Relaxed surfaces of ZnTeRh2 (I4/mmm)

Miller indices refer to the conventional cell with roughly a = 4.2 Å, c = 7.3 Å. A slab's termination, or an adsorbate's site, needn't be the most stable one. Unless it was free, the lattice is the bulk crystal's, which may come from another functional.

A (114) slab (28 Rh, 14 Te and 14 Zn atoms), relaxed in r2SCAN with the first 20 atoms held:
56
Lattice="7.5878 0 0 2.7287 11.1296 0 0 0 24.6983" pbc="T T F"
Te 5.457 2.383 10.869
Zn 4.243 5.165 10.869
Te 3.028 7.947 10.869
Zn 9.401 10.73 10.869
Rh 8.037 1.852 11.609
Rh 6.822 4.635 11.609
Rh 5.607 7.417 11.609
Rh 4.392 10.199 11.609
Zn 3.028 1.322 12.349
Te 1.813 4.104 12.349
Zn 8.186 6.887 12.349
Te 6.971 9.669 12.349
Rh 5.607 0.792 13.089
Rh 4.392 3.574 13.089
Rh 3.178 6.356 13.089
Rh 9.551 9.139 13.089
Te 0.598 0.261 13.829
Zn 6.971 3.044 13.829
Te 5.757 5.826 13.829
Zn 4.542 8.608 13.829
Te 4.392 5.207 6.831
Zn 5.32 2.187 7.524
Zn 2.735 7.957 7.519
Rh 1.993 5.642 7.744
Rh 3.093 3.178 7.77
Te 8.426 10.412 8.05
Te 2.108 0.927 8.535
Te 7.293 6.437 8.676
Rh 7.114 1.345 9.036
Zn 8.327 3.641 8.973
Rh 5.758 4.25 8.972
Rh 4.534 6.851 8.971
Rh 3.294 9.837 9.01
Zn 5.68 9.061 9.357
Rh 4.045 0.073 10.209
Rh 8.03 8.511 10.286
Rh 2.908 2.846 10.404
Rh 1.687 5.749 10.403
Rh 7.097 8.025 14.296
Rh 5.877 10.927 14.294
Rh 8.342 5.262 14.412
Rh 2.011 2.57 14.489
Zn 3.104 4.712 15.341
Rh 6.529 1.299 15.663
Rh 5.49 3.936 15.688
Rh 4.251 6.922 15.727
Rh 3.027 9.523 15.727
Zn 8.046 10.132 15.726
Te 9.079 7.336 16.022
Te 3.948 1.717 16.164
Te 7.946 3.361 16.648
Rh 5.692 10.596 16.929
Rh 6.792 8.132 16.954
Zn 0.736 0.457 17.174
Zn 6.05 5.816 17.179
Te 4.393 8.567 17.868
